Relaxed structures: LaYO3/LaLuO3 on LaLuO3(001)

Each layer is strained to the substrate's lattice, and an alloy is one ordered cell. In a superlattice, the layers' middles were held while the interfaces relaxed.

Bulk LaYO3, strained in its (001) plane, started from a⁻a⁻c⁻ tilts (LaYO3), relaxed in r2SCAN:
{"group": "Imma", "cell": {"a": 5.915, "b": 8.749, "c": 5.915}, "sites": [["La", "4e", 0, 0.25, 0.4709], ["O", "4e", 0, 0.25, 0.8633], ["O", "8g", 0.25, 0.0816, 0.25], ["Y", "4a", 0, 0, 0]]}
